Relaxed structures from a DFT study of Rh2P (Fm-3m)

They can include metastable forms and reference structures, such as a clean host or a free molecule. Learned potentials proposed many of the starting structures, and made any amorphous part.

A crystal (1 P and 2 Rh atoms), relaxed in rev-vdW-DF2:
3
Lattice="0 2.7644 2.7644 2.7644 0 2.7644 2.7644 2.7644 0" pbc="T T T"
P 0 0 0
Rh 1.382 1.382 1.382
Rh 4.147 4.147 4.147
